Relaxed crystal structures

Sr4P2O (I4/mmm), relaxed in HSE06:
{"group": "I4/mmm", "cell": {"a": 4.795, "c": 15.986}, "sites": [["Sr", "4c", 0, 0.5, 0], ["Sr", "4e", 0, 0, 0.1752], ["P", "4e", 0, 0, 0.3647], ["O", "2a", 0, 0, 0]]}

Sr4Bi2O (I4/mmm), relaxed in HSE06:
{"group": "I4/mmm", "cell": {"a": 5.016, "c": 17.556}, "sites": [["Sr", "4c", 0, 0.5, 0], ["Sr", "4e", 0, 0, 0.1672], ["Bi", "4e", 0, 0, 0.3611], ["O", "2a", 0, 0, 0]]}

Ba4Bi2O (I4/mmm), relaxed in HSE06:
{"group": "I4/mmm", "cell": {"a": 5.299, "c": 18.632}, "sites": [["Ba", "4c", 0, 0.5, 0], ["Ba", "4e", 0, 0, 0.1702], ["Bi", "4e", 0, 0, 0.3618], ["O", "2a", 0, 0, 0]]}

Ba4Sb2O (I4/mmm), relaxed in HSE06:
{"group": "I4/mmm", "cell": {"a": 5.256, "c": 18.396}, "sites": [["Ba", "4c", 0, 0.5, 0], ["Ba", "4e", 0, 0, 0.1713], ["Sb", "4e", 0, 0, 0.3626], ["O", "2a", 0, 0, 0]]}

Ra4Bi2O (I4/mmm), relaxed in HSE06:
{"group": "I4/mmm", "cell": {"a": 5.453, "c": 19.182}, "sites": [["Ra", "4c", 0, 0.5, 0], ["Ra", "4e", 0, 0, 0.1713], ["Bi", "4e", 0, 0, 0.3624], ["O", "2a", 0, 0, 0]]}

K2Ba2OTe2 (I4/mmm), relaxed in HSE06:
{"group": "I4/mmm", "cell": {"a": 5.304, "c": 18.07}, "sites": [["Ba", "4c", 0, 0.5, 0], ["K", "4e", 0, 0, 0.1734], ["Te", "4e", 0, 0, 0.3685], ["O", "2a", 0, 0, 0]]}

Na2Ba2OTe2 (I4/mmm), relaxed in HSE06:
{"group": "I4/mmm", "cell": {"a": 5.298, "c": 16.342}, "sites": [["Ba", "4c", 0, 0.5, 0], ["Na", "4e", 0, 0, 0.1704], ["Te", "4e", 0, 0, 0.3579], ["O", "2a", 0, 0, 0]]}

Ba4Bi2Te (I4/mmm), relaxed in HSE06:
{"group": "I4/mmm", "cell": {"a": 6.282, "c": 18.527}, "sites": [["Ba", "4c", 0, 0.5, 0], ["Ba", "4e", 0, 0, 0.1875], ["Bi", "4e", 0, 0, 0.3729], ["Te", "2a", 0, 0, 0]]}

K4Au2O (I4/mmm), relaxed in HSE06:
{"group": "I4/mmm", "cell": {"a": 5.255, "c": 16.982}, "sites": [["K", "4c", 0, 0.5, 0], ["K", "4e", 0, 0, 0.1511], ["Au", "4e", 0, 0, 0.3543], ["O", "2a", 0, 0, 0]]}

Ba4As2O (I4/mmm), relaxed in HSE06:
{"group": "I4/mmm", "cell": {"a": 5.149, "c": 17.346}, "sites": [["Ba", "4c", 0, 0.5, 0], ["Ba", "4e", 0, 0, 0.1756], ["As", "4e", 0, 0, 0.364], ["O", "2a", 0, 0, 0]]}

K2Ba2OTe2 (I4/mmm), relaxed in HSE06:
{"group": "I4/mmm", "cell": {"a": 5.245, "c": 17.349}, "sites": [["K", "4c", 0, 0.5, 0], ["Ba", "4e", 0, 0, 0.1469], ["Te", "4e", 0, 0, 0.3544], ["O", "2a", 0, 0, 0]]}
